Relaxed structures: Ir3Rh on amorphous ZrO2

The learned potential PET-MAD made the oxide and the electrode by melting and quenching. DFT then relaxed the atoms toward forces of 0.1 eV/Å.

A periodic stack of oxide and electrode (Ir65O84Rh21Zr42), relaxed in r2SCAN:
212
Lattice="10.5 0 0 0 10.5 0 0 0 26.5747" pbc="T T T"
Zr 9.672 0.183 0.209
Zr 2.242 2.605 0.213
Zr 2.066 8.09 0.161
O 0.485 9.211 0.392
Zr 7.605 2.89 0.459
Zr 9.861 5.631 0.576
O 3.45 4.087 0.84
O 3.719 6.591 1.019
O 1.04 6.591 1.123
O 5.847 9.592 1.065
O 0.789 1.345 1.231
O 0.889 4.031 1.163
O 3.477 1.263 1.265
O 6.345 7.052 1.298
O 6.096 1.736 1.5
O 3.126 9.144 1.496
O 6.082 4.361 1.571
O 8.558 9.328 1.616
O 8.634 1.419 1.702
O 8.748 4.236 1.693
O 9.074 6.71 2.131
Zr 2.379 5.334 2.158
Zr 4.699 8.01 2.277
Zr 7.108 0.03 2.47
Zr 2.2 0.332 2.596
Zr 10.311 2.767 2.663
Zr 7.286 5.827 2.732
Zr 5.51 3.041 3.124
Zr 9.514 8.367 3.292
O 0.804 9.383 3.299
O 2.915 6.994 3.463
O 1.516 2.006 3.606
O 3.721 4.409 3.563
O 0.697 4.556 3.656
O 5.546 6.708 3.67
O 5.706 9.306 3.674
O 6.449 1.347 3.988
O 4.043 1.934 3.97
O 6.759 4.305 4.133
O 9.189 2.344 4.201
O 8.37 9.868 4.162
O 3.199 9.979 4.162
O 7.993 7.186 4.274
O 0.23 7.21 4.742
Zr 1.953 8.434 4.921
Zr 2.729 3.168 5.124
Zr 4.147 5.926 5.073
Zr 4.7 0.432 5.166
Zr 6.542 8.089 5.274
Zr 8.181 1.134 5.401
Zr 0.258 5.257 5.482
O 3.918 7.969 5.649
O 2.278 5.367 5.746
O 4.548 3.966 6.039
O 6.439 10.116 5.979
O 5.97 6.233 6.089
O 1.02 3.144 6.178
O 1.257 9.965 6.151
O 3.17 1.429 6.322
O 6.914 2.379 6.274
O 8.967 4.699 6.287
Zr 6.958 4.304 6.402
O 9.595 1.153 6.794
Zr 1.079 1.29 7.113
Rh 2.937 7.221 7.368
Ir 0.988 8.958 7.912
Ir 5.868 9.84 7.887
Ir 5.438 6.406 8.083
Ir 7.702 8.051 8.051
Ir 4.714 3.816 8.174
Ir 3.985 1.261 8.413
Rh 9.288 4.341 8.427
Rh 8.731 1.435 8.682
Ir 3.575 9.148 8.811
Ir 9.895 6.977 8.855
Ir 3.126 5.56 9.204
Ir 9.401 9.588 9.19
Rh 2.334 3.128 9.268
Ir 6.968 3.417 9.451
Ir 7.595 6.011 9.484
Ir 1.676 0.426 9.693
Ir 6.301 0.831 9.734
Ir 1.686 7.572 9.846
Ir 5.946 8.187 9.937
Ir 0.755 5.059 10.07
Ir 0.036 2.531 10.197
Ir 4.591 2.698 10.542
Ir 5.27 5.263 10.475
Ir 3.965 0.189 10.876
Ir 8.864 4.386 11.007
Ir 8.183 1.851 11.17
Ir 3.803 7.256 11.335
Ir 9.96 8.125 11.296
Ir 7.774 9.725 11.267
Ir 10.266 0.262 11.512
Rh 2.913 4.471 11.656
Ir 1.989 1.851 11.97
Ir 1.868 9.183 11.958
Rh 6.869 6.694 12.063
Ir 6.477 3.716 12.193
Ir 1.349 6.591 12.322
Ir 5.524 9.013 12.339
Ir 5.907 1.139 12.433
Ir 0.547 4.085 12.535
Ir 9.254 6.104 12.938
Ir 4.694 5.544 13.181
Rh 4.17 2.922 13.415
Rh 8.704 3.336 13.416
Ir 8.419 0.711 13.515
Ir 3.594 10.435 13.455
Ir 7.966 8.629 13.677
Ir 3.185 7.777 13.831
Ir 0.92 0.244 13.905
Ir 0.06 8.201 13.911
Ir 6.997 5.163 14.323
Ir 2.382 5.268 14.444
Ir 5.748 7.52 14.438
Rh 1.789 2.769 14.539
Ir 6.504 2.549 14.616
Rh 6.108 10.452 14.712
Rh 10.265 4.643 14.974
Ir 9.864 1.976 15.223
Ir 8.683 6.792 15.381
Ir 3.892 1.298 15.526
Ir 9.44 9.909 15.587
Rh 1.738 9.019 15.743
Ir 4.836 4.475 15.764
Ir 4.257 9.144 15.862
Ir 0.74 6.755 16.048
Ir 1.442 0.995 16.422
Ir 7.087 8.592 16.374
Ir 8.026 2.951 16.744
Ir 5.099 6.859 16.943
Ir 7.111 5.243 16.983
Ir 2.814 5.687 16.98
Rh 7.253 0.486 17.134
Ir 5.531 2.322 17.141
Ir 2.969 3.088 17.175
Ir 0.403 3.342 17.189
Rh 9.557 5.407 17.505
Ir 9.428 8.099 17.509
Ir 9.656 1.153 17.706
Ir 3.106 8.272 17.921
Rh 3.498 0.558 17.972
Rh 4.877 4.574 18.318
Rh 5.548 9.313 18.343
Rh 0.767 9.625 18.302
Rh 1.031 6.922 18.549
Rh 7.246 7.321 18.577
Rh 8.412 9.948 19.127
O 2.189 0.325 19.635
Zr 2.27 2.408 19.857
O 2.962 7.402 20.031
O 10.362 6.481 20.109
O 7.254 0.87 20.197
O 8.716 4.028 20.448
O 2.109 4.456 20.376
O 0.329 2.537 20.458
O 4.994 4.82 20.453
O 7.097 6.82 20.619
O 5.158 9.626 20.64
Zr 3.053 9.32 20.674
Zr 8.787 1.977 20.77
Zr 0.129 4.67 21.014
Zr 6.92 4.864 21.048
O 3.68 1.973 21.277
Zr 3.403 5.788 21.281
Zr 5.647 1.079 21.51
O 8.551 8.975 21.477
Zr 10.206 7.834 21.592
O 1.16 9.269 21.554
O 6.852 2.8 21.771
Zr 6.487 8.353 21.77
O 1.51 6.425 22.268
O 4.683 7.317 22.371
O 9.336 6.097 22.453
O 9.171 1.207 22.632
O 6.654 10.248 22.721
O 0.447 3.944 22.836
O 3.369 9.609 22.753
O 3.176 4.544 22.937
O 6.647 5.205 23.015
O 1.565 1.456 23.134
O 5.113 1.87 23.354
Zr 3.23 2.569 23.508
Zr 1.394 9.992 23.511
O 10.221 8.657 23.562
Zr 8.563 9.874 23.595
O 7.414 7.937 23.748
O 8.526 3.626 23.838
Zr 6.459 3.308 23.978
Zr 1.525 5.371 24
Zr 10.177 2.471 24.103
Zr 8.327 5.873 24.17
Zr 4.088 8.164 24.186
O 10.36 0.411 24.783
O 4.699 3.988 24.937
O 1.649 3.381 24.971
O 2.696 6.729 25.028
O 10.282 5.456 25.128
O 2.458 9.212 25.066
O 5.22 9.521 25.206
O 3.407 1.538 25.367
O 5.439 6.955 25.36
O 6.519 1.86 25.579
O 8.076 9.895 25.599
O 7.106 4.537 25.737
O 9.339 2.362 26.039
O 8.42 6.869 26.042
Zr 6.89 8.253 26.141
Zr 4.993 0.714 26.356
Zr 5.072 5.233 26.434

A periodic stack of oxide and electrode (Ir65O84Rh21Zr42), relaxed in r2SCAN:
212
Lattice="10.5 0 0 0 10.5 0 0 0 26.7419" pbc="T T T"
Zr 6.591 8.177 0.136
Zr 7.892 1.505 0.31
Zr 4.061 10.216 0.305
Zr 3.599 3.135 0.607
O 7.447 3.552 0.869
O 7.062 10.185 0.861
O 9.681 2.222 1.007
O 10.197 4.683 0.995
O 1.831 2.255 1.187
O 6.079 6.355 1.2
Zr 9.645 6.594 1.241
O 4.894 8.651 1.36
O 2.268 10.046 1.356
O 2.69 6.983 1.53
O 4.627 1.321 1.607
O 8.146 8.042 1.637
O 10.352 10.353 1.914
O 4.077 4.458 2.088
Zr 4.426 6.708 2.36
O 7.768 1.445 2.515
Zr 8.82 3.565 2.486
Zr 8.408 9.83 2.503
Zr 1.844 8.471 2.599
O 0.134 7.462 2.836
Zr 1.207 1.351 2.912
O 8.79 5.653 2.937
Zr 5.675 1.003 3.359
O 10.497 2.872 3.443
O 3.541 8.102 3.705
O 6.771 9.809 3.745
O 2.718 2.387 3.931
O 5.778 2.85 4.04
O 1.594 9.998 3.993
Zr 3.963 4.04 4.152
O 5.221 5.83 4.262
O 2.563 5.401 4.434
O 9.235 9.226 4.401
O 8.273 3.482 4.522
Zr 9.455 6.869 4.483
O 4.243 0.394 4.729
O 0.59 1.341 5.399
O 7.678 7.264 5.35
Zr 10.124 3.221 5.545
O 10.255 5.343 5.465
Zr 3.71 9.088 5.468
O 0.77 7.741 5.557
Zr 7.473 9.445 5.712
Zr 0.338 9.783 5.785
O 6.728 0.898 5.867
Zr 6.847 2.965 5.911
O 5.598 8.614 5.904
Zr 2.704 1.765 5.988
Zr 5.797 6.551 6.047
O 4.262 3.175 6.123
Zr 1.72 5.927 6.145
O 1.574 3.675 6.281
O 3.635 6.987 6.388
O 2.318 10.205 6.485
O 6.549 4.803 6.748
O 8.76 2.645 6.847
O 9.148 9.886 6.846
Ir 5.961 0.9 7.853
Ir 3.547 10.412 8.236
Ir 1.28 4.247 8.301
Ir 3.901 2.639 8.361
Ir 3.53 7.732 8.412
Ir 8.051 9.849 8.604
Ir 7.353 4.61 8.704
Ir 7.689 7.263 8.653
Ir 9.549 2.857 8.819
Ir 1.488 1.573 8.961
Ir 1.266 6.813 9.075
Ir 5.691 8.96 9.104
Ir 3.509 5.095 9.227
Ir 1.348 9.36 9.231
Ir 9.644 5.455 9.3
Rh 5.565 6.353 9.498
Ir 7.359 1.828 9.724
Ir 9.862 0.464 9.907
Ir 9.646 8.142 9.943
Rh 4.891 0.943 10.182
Ir 5.557 3.764 10.455
Rh 3.496 9.136 10.684
Ir 3.053 2.709 10.836
Rh 1.466 4.917 10.809
Ir 0.311 2.721 11.109
Ir 8.268 4.034 11.058
Rh 7.232 10.043 11.068
Ir 1.591 0.3 11.359
Ir 5.573 7.935 11.489
Rh 1.247 8.082 11.601
Ir 3.871 5.691 11.804
Ir 9.874 6.071 11.868
Ir 6.501 5.637 12.104
Ir 8.111 7.84 12.148
Rh 8.776 1.667 12.199
Ir 6.313 1.823 12.151
Ir 9.819 9.796 12.363
Ir 5.119 10.086 12.849
Ir 4.564 3.443 13.044
Ir 3.196 1.219 13.125
Ir 1.978 3.579 13.127
Ir 1.609 6.098 13.231
Ir 3.587 7.907 13.211
Ir 9.864 3.978 13.401
Rh 0.522 1.464 13.553
Rh 7.107 3.727 13.831
Ir 1.634 9.607 13.812
Ir 7.587 10.355 13.764
Ir 10.2 7.726 13.875
Ir 6.283 7.954 14.022
Rh 8.195 6.07 14.09
Rh 4.687 5.679 14.323
Rh 5.683 1.57 14.693
Ir 8.769 2.013 14.825
Ir 9.822 10.024 15.174
Ir 3.858 10.29 15.22
Ir 3.326 2.644 15.37
Ir 2.438 5.059 15.509
Ir 1.799 7.551 15.463
Ir 0.681 3.17 15.553
Ir 10.377 5.683 15.644
Ir 1.528 0.733 15.911
Ir 4.438 7.831 15.899
Ir 8.485 7.894 15.954
Ir 5.679 3.825 16.129
Ir 6.501 6.289 16.069
Ir 6.352 9.685 16.062
Ir 8.338 4.118 16.427
Ir 7.118 1.611 16.85
Rh 9.783 1.628 17.175
Ir 2.597 9.155 17.241
Ir 0.125 8.517 17.267
Ir 4.248 5.722 17.456
Ir 3.507 1.097 17.584
Rh 8.418 9.925 17.641
Rh 2.721 3.606 17.73
Ir 1.621 6.161 17.697
Rh 0.002 3.998 18.012
Rh 9.222 6.299 18.002
Rh 6.897 7.745 18.231
Ir 6.707 5.081 18.264
Rh 5.81 0.028 18.439
Rh 0.969 0.177 18.378
Ir 5.324 2.692 18.405
Ir 4.385 8.158 18.521
Rh 8.141 2.981 18.776
O 1.826 6.415 19.732
O 9.416 6.216 20.118
O 4.886 3.081 20.348
O 6.877 8.209 20.302
O 3.737 8.933 20.29
O 0.742 0.204 20.403
O 1.581 3.3 20.362
O 8.31 1.709 20.486
Zr 7.646 10.079 20.547
Zr 0.51 5.096 20.577
O 5.789 0.392 20.731
Zr 10.398 2.051 20.678
Zr 3.196 7.106 21.002
Zr 6.753 3.12 21.216
O 9.176 8.779 21.34
Zr 8.047 6.936 21.375
Zr 3.327 3.635 21.643
O 4.47 5.708 21.602
Zr 4.033 10.477 21.612
O 9.873 3.772 21.833
O 2.963 1.64 21.867
O 7.305 4.98 21.877
Zr 0.396 9.566 22.049
O 1.702 7.965 22.147
O 1.927 5.213 22.152
O 10.194 1.075 22.551
O 5.215 3.583 22.786
O 4.35 8.704 22.821
O 7.52 10.264 22.776
O 6.606 7.42 22.877
O 7.573 2.445 23.025
O 2.215 10.147 23.09
O 9.13 6.37 23.235
Zr 5.6 5.795 23.425
O 4.834 0.729 23.477
Zr 8.85 4.186 23.567
O 2.829 3.318 23.709
Zr 6.147 9.24 23.838
O 10.127 9.39 24.026
Zr 8.83 0.779 24.083
O 3.622 6.396 24.092
Zr 2.675 8.299 24.082
Zr 2.632 1.323 24.155
Zr 1.979 5.162 24.328
Zr 5.677 2.447 24.421
O 6.989 4.499 24.49
O 1.145 7.062 24.616
O 0.074 4.569 24.707
Zr 9.514 7.578 24.829
O 9.11 2.663 25.107
O 7.717 8.666 25.106
O 6.936 1.144 25.238
O 1.052 1.41 25.405
O 5.863 6.659 25.381
O 5.176 9.299 25.616
O 2.472 9.625 25.642
O 3.923 1.531 25.784
O 5.128 3.733 26.03
O 9.245 0.247 26.08
O 2.256 4.168 26.171
O 8.45 6.343 26.274
Zr 0.314 3.229 26.389
Zr 6.66 5.082 26.467
Zr 0.578 10.133 26.632
O 10.479 8.168 26.726

A periodic stack of oxide and electrode (Ir65O84Rh21Zr42), relaxed in r2SCAN:
212
Lattice="10.5 0 0 0 10.5 0 0 0 26.835" pbc="T T T"
O 8.572 4.394 0.026
Zr 3.835 8.131 0.037
Zr 1.735 5.355 0.117
Zr 6.583 5.785 0.072
O 0.656 0.454 0.322
Zr 7.676 2.406 0.404
Zr 1.97 2.094 0.596
O 8.412 0.469 0.727
O 4.835 6.415 0.825
O 5.891 1.419 0.912
O 2.197 7.189 0.907
O 6.324 3.988 1.174
O 0.166 5.867 1.44
O 6.744 8.883 1.351
O 7.949 6.486 1.529
O 2.308 3.963 1.583
O 9.464 8.8 1.657
O 3.45 1.037 1.791
Zr 4.647 3.115 1.958
Zr 9.972 0.374 2.074
Zr 9.048 4.884 2.129
O 4.126 8.618 2.119
O 8.835 2.735 2.17
Zr 5.348 10.338 2.198
O 0.948 1.763 2.437
Zr 0.811 7.626 2.465
O 1.105 9.619 2.875
Zr 7.807 8.119 2.959
O 4.218 4.766 3.123
Zr 4.273 6.784 3.102
O 5.569 2.03 3.402
O 6.983 10.069 3.446
O 2.204 6.546 3.525
O 6.294 6.851 3.475
Zr 2.369 0.692 3.575
O 0.042 4.258 3.606
Zr 2.074 4.351 3.812
O 9.736 7.273 3.788
O 9.339 0.747 3.997
O 2.981 2.583 4.038
O 7.96 4.627 3.988
O 4.157 10.294 4.122
Zr 9.181 2.825 4.338
O 7.826 8.389 5.067
Zr 6.698 5.808 5.203
O 4.476 6.684 5.23
Zr 7.812 10.449 5.275
O 7.611 2.099 5.442
Zr 5.512 2.293 5.385
O 1.98 0.141 5.551
O 0.1 2.479 5.788
O 2.253 4.738 5.783
O 5.806 4.181 5.936
Zr 9.684 7.657 5.859
O 5.971 0.244 6.057
O 1.093 7.315 6.058
Zr 3.986 10.217 6.183
O 8.41 6.174 6.324
O 9.661 9.827 6.286
Zr 2.87 6.569 6.545
O 3.936 1.76 6.616
Zr 0.574 0.82 6.787
O 3.407 8.55 7.029
Rh 1.359 3.58 7.314
Rh 6.874 4.32 7.847
Rh 7.139 6.894 7.888
Rh 9.015 9.793 8.312
Ir 2.981 1.719 8.522
Rh 7.853 1.878 8.769
Rh 2.797 9.434 8.831
Ir 10.084 3.078 8.927
Rh 5.359 2.784 9.082
Ir 3.033 4.354 9.092
Ir 5.112 5.901 9.084
Ir 0.564 5.502 9.243
Ir 5.06 0.233 9.301
Ir 0.369 8.143 9.297
Ir 0.678 0.484 9.444
Ir 8.502 5.288 9.429
Ir 2.656 6.896 9.398
Ir 5.802 8.282 9.633
Ir 8.387 7.838 9.992
Ir 7.413 10.328 10.226
Rh 1.701 2.709 10.585
Ir 3.186 0.578 10.962
Ir 9.243 1.623 10.984
Ir 7.36 3.63 11.065
Ir 4.789 4.337 11.134
Rh 6.727 6.224 11.209
Ir 9.989 4.163 11.291
Rh 1.956 8.714 11.318
Rh 9.752 9.528 11.33
Ir 5.661 1.737 11.464
Ir 2.047 5.142 11.465
Ir 4.274 7.115 11.455
Ir 10.375 6.899 11.575
Ir 5.314 9.649 11.747
Ir 0.88 0.755 12.101
Ir 8.037 8.057 12.656
Ir 7.719 0.386 12.783
Ir 3.613 2.669 12.787
Ir 8.601 5.52 12.959
Ir 8.626 2.954 13.237
Ir 1.107 3.207 13.205
Ir 3.857 5.288 13.346
Ir 1.822 6.896 13.379
Ir 3.433 9.047 13.39
Ir 5.994 3.535 13.504
Rh 6.19 6.309 13.798
Ir 0.676 9.232 13.756
Ir 5.27 0.957 13.966
Ir 2.307 0.811 14.182
Ir 5.95 8.919 14.17
Ir 10.134 1.151 14.331
Ir 9.805 7.157 14.536
Ir 8.539 9.536 14.817
Ir 10.143 4.5 14.874
Rh 7.642 1.602 15.205
Ir 4.064 7.299 15.154
Ir 2.167 4.779 15.255
Ir 3.793 2.487 15.442
Ir 7.611 4.75 15.357
Ir 4.883 4.841 15.749
Ir 7.48 7.363 15.82
Ir 3.949 9.838 15.818
Rh 1.505 7.463 15.939
Rh 1.142 2.362 16.077
Ir 1.289 10.024 16.256
Ir 5.586 1.095 16.722
Ir 9.496 0.638 16.82
Ir 9.13 3.271 16.963
Ir 9.431 5.932 16.98
Ir 9.711 8.514 16.995
Ir 7.235 9.634 17.135
Ir 6.585 3.458 17.195
Ir 3.141 6.233 17.443
Ir 5.315 7.912 17.408
Ir 3.358 3.685 17.622
Ir 0.887 4.516 17.61
Ir 2.93 1.048 17.678
Ir 2.825 8.763 17.924
Ir 5.467 5.421 18.235
Rh 7.669 7.273 18.34
Ir 7.642 1.486 18.372
Rh 0.866 7.052 18.475
Rh 0.517 2.145 18.585
Rh 0.678 9.959 18.744
Rh 5.066 10.133 18.818
Rh 5.002 2.207 18.906
O 8.404 0.154 19.788
O 7.572 2.597 20.103
O 5.323 6.19 20.135
O 2.926 4.382 20.324
O 7.684 7.236 20.415
O 1.119 6.767 20.531
Zr 8.949 8.922 20.564
O 0.228 2.76 20.737
Zr 4.792 4.358 20.811
Zr 5.647 8.097 20.858
O 0.332 9.788 20.905
Zr 6.769 0.777 20.969
O 4.938 2.261 21.025
Zr 1.119 4.745 20.991
O 4.892 10.104 21.009
Zr 1.983 8.443 21.346
O 9.525 5.085 21.365
Zr 8.72 3.244 21.54
O 7.244 9.416 21.662
O 3.812 7.663 21.817
O 6.892 4.483 21.93
Zr 0.672 1.111 22.104
O 9 1.264 22.096
Zr 8.006 6.254 22.226
O 2.373 10.259 22.304
O 2.397 2.224 22.449
O 9.36 7.866 22.436
Zr 4.043 0.96 22.498
O 6.551 1.531 22.838
O 4.503 4.844 22.822
O 1.865 5.004 22.846
O 6.297 7.354 22.799
O 1.603 7.611 23.206
O 0.311 3.023 23.62
O 8.242 3.299 23.642
Zr 3.391 6.389 23.562
O 10.434 0.269 23.838
Zr 6.083 3.593 23.762
O 8.892 5.829 24.013
O 4.819 10.318 24.04
Zr 8.357 1.187 24.098
O 4.3 2.494 24.067
Zr 2.277 3.374 24.209
Zr 10.324 7.301 24.205
Zr 6.032 8.674 24.323
O 4.486 7.498 24.923
O 7.539 10.005 24.953
Zr 9.655 4.069 25.054
O 6.279 4.922 25.14
O 2.949 5.195 25.22
O 2.485 1.238 25.419
O 6.584 2.132 25.366
Zr 1.11 10.197 25.401
O 0.361 5.812 25.48
O 9.953 8.68 25.594
O 9.147 2.125 25.722
O 2.303 8.735 25.683
Zr 4.771 1.232 25.832
O 7.053 7.616 25.816
O 1.077 3.459 26.095
O 4.824 9.861 26.663
O 3.89 2.808 26.818
Zr 8.206 9.064 26.759

A periodic stack of oxide and electrode (Ir65O84Rh21Zr42), relaxed in r2SCAN:
212
Lattice="10.5 0 0 0 10.5 0 0 0 26.8519" pbc="T T T"
O 4.269 2.303 0.091
Zr 3.766 7.191 0.066
O 2.369 0.208 0.276
Zr 8.848 8.831 0.421
Zr 6.612 5.526 0.525
O 4.833 8.991 0.477
Zr 9.68 3.934 0.612
O 8.3 2.193 0.721
O 0.973 2.609 0.683
O 7.27 7.635 1.136
O 2.138 7.916 1.069
O 10.381 10.351 1.114
Zr 6.221 2.199 1.155
O 0.522 5.136 1.3
O 4.853 6.157 1.411
O 9.88 7.681 1.624
O 2.966 4.063 1.696
O 7.82 10.044 1.845
O 5.162 0.73 2.046
O 5.966 4.002 2.003
O 8.191 5.14 1.959
Zr 1.798 9.739 2.058
Zr 5.963 9.199 2.259
Zr 1.213 6.596 2.538
Zr 9.259 1.056 2.552
O 9.782 3.048 2.682
Zr 1.45 3.048 2.871
Zr 8.391 7.025 2.989
O 3.687 9.564 3.145
O 1.045 0.929 3.176
O 7.347 1.901 3.215
Zr 4.063 4.898 3.244
O 3.234 6.809 3.371
O 6.383 7.669 3.54
O 1.231 8.544 3.518
Zr 7.49 3.962 3.598
O 3.456 2.608 3.679
O 1.728 4.854 3.748
O 10.194 6.443 3.846
Zr 4.331 0.887 4.116
O 6.226 10.165 4.305
O 5.673 4.244 4.412
O 8.629 8.435 4.47
O 9.318 0.732 4.584
O 7.956 5.639 4.635
Zr 3.029 8.266 4.828
O 1.001 2.808 5.093
O 2.827 0.182 5.359
Zr 7.434 1.147 5.355
O 3.625 5.029 5.362
Zr 0.804 0.768 5.483
O 7.979 3.162 5.529
Zr 6.72 8.361 5.504
O 5.451 1.818 5.609
Zr 10.076 7.506 5.593
O 1.746 6.964 5.748
O 4.777 8.152 5.765
Zr 1.683 4.603 5.871
O 0.48 9.296 5.973
Zr 4.851 3.711 6.299
O 10.274 5.423 6.405
Zr 8.206 4.912 6.645
O 8.154 7.143 6.681
O 7.357 10.035 6.674
O 2.91 3.356 7.068
O 6.213 4.944 7.084
Rh 1.48 8.18 7.473
Rh 2.914 1.176 7.622
Ir 8.666 10.204 8.318
Ir 0.397 0.954 8.433
Ir 0.693 5.785 8.353
Rh 6.012 0.019 8.574
Ir 8.739 2.416 8.64
Ir 8.954 7.436 8.597
Rh 6.505 4.161 9.008
Ir 2.912 4.234 9.076
Ir 4.761 2.329 9.184
Ir 0.457 3.325 9.239
Ir 2.778 9.793 9.347
Ir 8.979 4.954 9.462
Ir 2.501 7.21 9.533
Ir 0.238 9.033 9.542
Ir 4.879 8.409 9.698
Ir 2.397 1.823 10.028
Ir 6.936 6.534 10.098
Ir 7.045 1.771 10.285
Ir 7.53 8.989 10.259
Ir 4.467 5.921 10.489
Ir 4.75 0.309 10.806
Rh 9.273 0.428 10.812
Ir 1.092 5.316 10.872
Ir 9.507 7.052 11.064
Ir 1.242 10.491 11.431
Ir 7.332 4.254 11.472
Ir 3.192 3.985 11.706
Ir 1.411 7.978 11.732
Rh 0.782 2.68 11.928
Ir 5.326 2.689 11.94
Ir 5.711 7.879 12.035
Rh 6.902 10.424 12.295
Rh 3.071 1.389 12.619
Ir 8.359 2.113 12.62
Ir 9.69 4.655 12.656
Rh 9.055 9.058 12.774
Ir 5.26 5.355 12.884
Ir 7.764 6.485 12.935
Ir 3.433 7.252 13.125
Ir 4.638 9.945 13.363
Ir 1.812 5.205 13.505
Ir 10.487 0.744 13.596
Ir 10.388 7.04 13.601
Ir 2.1 9.531 13.673
Ir 6.042 1.574 14.174
Rh 4.059 3.352 14.214
Ir 7.088 3.965 14.18
Ir 6.771 8.677 14.323
Rh 1.656 2.474 14.533
Ir 8.221 0.309 14.664
Ir 9.488 2.891 14.817
Ir 8.978 5.542 15.051
Ir 6.414 6.262 15.241
Rh 10.232 9.072 15.162
Rh 3.889 5.706 15.262
Ir 3.774 1.016 15.42
Rh 1.744 7.26 15.38
Ir 4.188 8.378 15.36
Ir 0.773 4.515 15.806
Ir 0.263 1.119 16.262
Ir 7.42 2.259 16.343
Ir 8.242 7.72 16.337
Ir 2.063 9.751 16.297
Ir 6.067 10.417 16.308
Ir 5.59 4.066 16.437
Ir 3.14 3.384 16.642
Rh 8.666 10.093 17.108
Ir 10.441 6.58 17.176
Ir 9.031 4.276 17.273
Ir 2.289 5.602 17.53
Ir 4.549 7.091 17.538
Ir 2.445 1.219 17.832
Rh 4.917 1.887 17.82
Ir 6.97 5.966 17.794
Rh 0.89 3.306 18.076
Ir 2.049 8.009 18.107
Ir 6.585 8.52 18.109
Ir 4.24 9.625 18.076
Rh 9.217 1.86 18.23
Ir 0.476 10.126 18.382
Ir 7.013 3.431 18.575
Rh 4.545 4.694 18.657
Rh 6.87 0.543 18.809
Rh 8.882 7.629 18.85
O 10.014 9.241 19.873
O 0.464 3.737 20.083
O 1.851 7.588 20.113
O 4.307 9.111 20.121
O 7.442 4.67 20.263
Zr 3.39 0.505 20.509
O 3.744 5.486 20.534
Zr 2.405 3.912 20.563
O 9.613 6.495 20.621
O 7.665 0.129 20.838
Zr 9.671 0.785 20.935
Zr 9.299 4.458 20.908
Zr 5.726 5.179 21.094
O 3.175 2.313 21.21
O 5.86 7.177 21.219
Zr 3.547 7.479 21.186
Zr 6.188 9.237 21.163
O 8.455 2.486 21.282
Zr 0.258 7.959 21.404
O 5.248 0.566 21.59
O 2.281 9.914 21.773
Zr 6.805 1.786 22.185
O 0.321 1.878 22.245
O 5.692 3.572 22.245
O 10.026 9.729 22.242
O 1.886 4.453 22.541
O 2.032 7.387 22.684
O 4.5 8.644 22.667
O 9.44 4.439 22.922
O 4.502 5.905 23.048
O 7.134 8.709 23.097
O 9.839 7.448 23.233
O 8.1 0.681 23.516
Zr 0.581 3.213 23.633
O 7.093 5.763 23.655
Zr 2.633 9.349 23.704
Zr 5.71 7.387 23.828
Zr 8.997 9.304 23.921
O 6.617 2.496 24.127
Zr 2.552 5.783 24.15
Zr 5.665 4.275 24.333
Zr 9.161 5.941 24.406
O 3.93 0.022 24.608
O 3.72 4.066 24.701
O 0.621 5.192 24.732
O 0.935 9.898 24.712
O 3.418 7.697 24.875
O 1.775 2.273 25.075
Zr 7.921 1.637 25.383
O 9.764 2.592 25.38
O 8.678 7.859 25.452
O 5.6 6.423 25.705
O 9.101 10.43 25.775
Zr 0.627 0.862 26.111
O 8.608 5.197 26.241
O 6.366 3.808 26.278
O 2.705 5.598 26.271
O 6.365 0.793 26.397
Zr 4.33 0.31 26.471
Zr 2.732 3.532 26.581
